Relaxed structures: Pa-3 MgSe2(100) on P21/c HfO2(11-1)

2 cells of MgSe2(100) on 2 of HfO2(11-1), with [010] along [101]; the film is strained by +4.4% and +0.7% in the plane and −1.3% along its normal. The learned potential PET-MAD placed the film on the substrate, for up to three pairs of terminations. DFT then relaxed up to 6 Å on each side of the interface, with the rest of the substrate held and the rest of the film rigid, and the same atoms of each slab alone.

The interface (48 Hf, 24 Mg, 96 O and 48 Se atoms), relaxed in r2SCAN+rVV10:
216
Lattice="6.7011 0 0 -0.268 13.0119 0 0 0 50.4" pbc="T T F"
O 4.355 2.137 6.809
O 0.871 8.643 6.809
O 1.393 1.304 7.255
O 4.61 7.81 7.255
O 6.086 4.485 7.354
O 2.601 10.991 7.354
Hf 6.097 2.254 7.704
Hf 2.613 8.76 7.704
O 5.948 0.157 7.759
O 2.463 6.662 7.759
O 3.078 4.288 7.917
O 6.294 10.794 7.917
Hf 4.458 5.872 7.978
Hf 0.974 12.378 7.978
Hf 2.988 2.244 8.24
Hf 6.205 8.75 8.24
Hf 1.156 5.16 8.265
Hf 4.373 11.666 8.265
O 3.2 0.106 8.762
O 6.416 6.612 8.762
O 1.008 3.191 8.967
O 4.224 9.697 8.967
O 4.912 2.403 9.299
O 1.428 8.909 9.299
O 4.22 6.134 9.94
O 0.735 12.64 9.94
O 1.455 5.437 10.322
O 4.672 11.943 10.322
O 2.738 2.02 10.54
O 5.955 8.526 10.54
Hf 6.169 6.36 10.864
Hf 2.684 12.866 10.864
O 5.993 4.32 11.018
O 2.509 10.826 11.018
Hf 1.229 3.392 11.103
Hf 4.445 9.898 11.103
Hf 4.686 2.76 11.292
Hf 1.202 9.266 11.292
O 6.627 1.845 11.406
O 3.143 8.351 11.406
Hf 2.943 6.339 11.569
Hf 6.16 12.845 11.569
O 3.189 4.167 11.868
O 6.406 10.673 11.868
O 4.451 0.744 12.077
O 0.967 7.249 12.077
O 4.879 6.458 12.447
O 1.394 12.964 12.447
O 1.018 3.814 13.116
O 4.235 10.32 13.116
O 4.93 3.023 13.487
O 1.446 9.529 13.487
O 2.709 6.116 13.696
O 5.926 12.622 13.696
Hf 2.956 3.932 14.005
Hf 6.173 10.438 14.005
O 2.761 1.908 14.146
O 5.977 8.414 14.146
Hf 4.698 1.02 14.265
Hf 1.214 7.525 14.265
Hf 1.467 0.35 14.437
Hf 4.683 6.856 14.437
O -0.08 5.967 14.556
O 3.136 12.473 14.556
Hf 6.426 3.943 14.697
Hf 2.941 10.449 14.697
O -0.029 1.759 15.006
O 3.188 8.265 15.006
O 4.452 4.853 15.215
O 0.967 11.358 15.215
O 1.662 4.062 15.585
O 4.879 10.568 15.585
O 4.503 1.417 16.255
O 1.018 7.923 16.255
O 1.714 0.626 16.625
O 4.93 7.132 16.625
O 6.194 3.72 16.834
O 2.709 10.225 16.834
Hf 6.441 1.535 17.143
Hf 2.956 8.041 17.143
O 2.761 6.017 17.284
O 5.977 12.523 17.284
Hf 4.698 5.129 17.403
Hf 1.214 11.635 17.403
Hf 1.467 4.459 17.575
Hf 4.683 10.965 17.575
O 3.404 3.57 17.694
O -0.08 10.076 17.694
Hf 3.209 1.546 17.835
Hf 6.426 8.052 17.835
O -0.029 5.868 18.145
O 3.188 12.374 18.145
O 1.235 2.456 18.353
O 4.452 8.962 18.353
O 5.147 1.665 18.724
O 1.662 8.171 18.724
O 4.503 5.526 19.393
O 1.018 12.032 19.393
O 1.705 4.738 19.759
O 4.923 11.245 19.778
O 2.975 1.317 19.967
O 6.193 7.829 19.978
Hf 6.434 5.649 20.274
Hf 2.955 12.154 20.288
O 6.235 3.636 20.437
O 2.76 10.132 20.44
Hf 1.484 2.725 20.545
Hf 4.69 9.23 20.556
Hf 4.943 2.078 20.716
Hf 1.457 8.586 20.736
O 0.187 1.185 20.849
O 3.382 7.667 20.796
Hf 3.194 5.649 20.962
Hf 6.433 12.154 20.977
O 3.441 3.45 21.29
O -0.049 9.979 21.311
O 4.733 0.086 21.512
O 1.218 6.539 21.52
O 5.13 5.883 21.866
O 1.664 12.284 21.852
O 1.256 3.144 22.538
O 4.506 9.53 22.562
O 5.196 2.391 22.947
O 1.679 8.747 22.861
O 2.95 5.337 23.058
O 6.201 11.957 23.09
O 3.028 1.181 23.484
Hf 3.186 3.225 23.506
Hf 6.429 9.742 23.514
Hf 4.998 0.348 23.641
Hf 1.527 6.787 23.629
Hf 4.917 6.179 23.823
Hf 1.464 12.607 23.847
O 0.143 5.245 23.875
O 3.468 11.824 23.929
O 6.335 7.715 23.973
Hf 0.031 3.258 24.104
Hf 3.258 9.727 24.153
O 3.414 7.531 24.254
O 1.334 10.618 24.435
O 0.204 1.032 24.561
O 4.621 4.313 24.761
O 1.858 3.059 25.032
O 5.14 10.13 25.035
Se 4.176 1.513 26.186
Se 1.763 5.817 26.426
Mg 1.203 1.691 26.464
Se 2.2 12.392 26.708
Mg 4.245 4.546 26.752
Se 3.14 8.897 26.893
Mg 4.863 10.988 26.853
Se 0.236 4.171 27.322
Se 4.906 7.247 27.251
Mg 0.748 8.006 27.465
Se 0.61 10.636 27.648
Se 5.744 0.664 27.714
Se 1.938 0.891 29.351
Se 3.763 3.927 29.375
Se 3.898 10.522 29.427
Se 1.778 7.184 29.663
Mg 4.447 7.949 30.131
Mg 1.132 11.275 30.149
Mg 4.636 1.384 30.156
Mg 1.081 4.642 30.192
Se 5.149 5.38 30.695
Se 0.55 2.151 30.869
Se 0.359 8.646 30.895
Se 5.192 11.896 30.893
Se 3.896 2.123 32.66
Se 1.887 5.394 32.674
Se 3.762 8.629 32.66
Se 1.753 11.9 32.674
Mg 1.257 1.437 33.34
Mg 4.54 4.692 33.341
Mg 1.123 7.943 33.34
Mg 4.406 11.198 33.341
Se 5.319 0.757 34.011
Se 0.485 3.989 34.001
Se 5.185 7.263 34.011
Se 0.351 10.495 34.001
Se 1.968 0.755 35.843
Se 1.834 7.261 35.843
Se 3.834 3.989 35.852
Se 3.7 10.495 35.852
Mg 4.604 1.439 36.513
Mg 1.185 4.693 36.516
Mg 4.47 7.945 36.513
Mg 1.051 11.199 36.516
Se 0.545 2.12 37.195
Se 5.234 5.394 37.181
Se 0.411 8.626 37.195
Se 5.1 11.899 37.181
Se 3.896 2.123 39.02
Se 1.887 5.394 39.033
Se 3.762 8.629 39.02
Se 1.753 11.9 39.033
Mg 1.296 1.417 39.744
Mg 4.499 4.673 39.741
Mg 1.163 7.923 39.744
Mg 4.365 11.179 39.741
Se 5.336 0.734 40.32
Se 0.462 3.963 40.293
Se 5.202 7.24 40.32
Se 0.328 10.469 40.293
Se 1.976 0.845 42.359
Se 3.839 4.075 42.358
Se 1.842 7.351 42.359
Se 3.705 10.581 42.358
Mg 4.745 1.49 42.724
Mg 1.048 4.726 42.704
Mg 4.611 7.996 42.724
Mg 0.914 11.232 42.704
Se 0.501 2.261 43.629
Se 5.289 5.54 43.587
Se 0.367 8.767 43.629
Se 5.155 12.045 43.587

The strained slab of Pa-3 MgSe2(100) alone (24 Mg and 48 Se atoms), relaxed in r2SCAN+rVV10:
72
Lattice="6.7011 0 0 -0.268 13.0119 0 0 0 30.72" pbc="T T F"
Se 3.854 2.28 6.672
Se 1.944 5.553 6.71
Se 3.721 8.787 6.671
Se 1.809 12.059 6.711
Mg 1.398 1.511 7.574
Mg 4.396 4.751 7.595
Mg 1.266 8.017 7.574
Mg 4.259 11.257 7.595
Se 5.327 0.865 7.94
Se 0.493 4.089 7.939
Se 5.193 7.371 7.94
Se 0.36 10.595 7.941
Se 1.98 0.751 9.977
Se 3.822 3.982 10.003
Se 1.844 7.256 9.976
Se 3.688 10.489 10.005
Mg 4.646 1.433 10.551
Mg 1.148 4.685 10.554
Mg 4.512 7.94 10.551
Mg 1.015 11.191 10.553
Se 0.536 2.134 11.287
Se 5.249 5.411 11.274
Se 0.403 8.641 11.287
Se 5.116 11.917 11.275
Se 3.897 2.119 13.081
Se 1.888 5.39 13.094
Se 3.763 8.625 13.081
Se 1.754 11.896 13.094
Mg 1.258 1.433 13.761
Mg 4.541 4.688 13.761
Mg 1.124 7.939 13.761
Mg 4.407 11.194 13.761
Se 5.32 0.753 14.431
Se 0.486 3.985 14.421
Se 5.186 7.259 14.431
Se 0.352 10.491 14.421
Se 1.97 0.751 16.263
Se 3.835 3.985 16.272
Se 1.835 7.257 16.263
Se 3.701 10.491 16.272
Mg 4.605 1.435 16.933
Mg 1.186 4.689 16.936
Mg 4.471 7.941 16.933
Mg 1.052 11.195 16.936
Se 0.546 2.116 17.615
Se 5.235 5.39 17.601
Se 0.412 8.622 17.615
Se 5.101 11.896 17.601
Se 3.897 2.119 19.44
Se 3.763 8.625 19.44
Se 1.888 5.39 19.453
Se 1.754 11.896 19.453
Mg 1.298 1.413 20.164
Mg 4.5 4.669 20.161
Mg 1.163 7.919 20.164
Mg 4.366 11.175 20.161
Se 5.337 0.73 20.74
Se 0.463 3.959 20.714
Se 5.203 7.236 20.74
Se 0.329 10.465 20.714
Se 1.977 0.841 22.779
Se 3.84 4.071 22.778
Se 1.843 7.347 22.779
Se 3.706 10.577 22.778
Mg 4.746 1.486 23.144
Mg 1.049 4.722 23.124
Mg 4.612 7.992 23.144
Mg 0.915 11.228 23.124
Se 0.502 2.257 24.049
Se 5.29 5.536 24.007
Se 0.368 8.763 24.049
Se 5.156 12.041 24.007
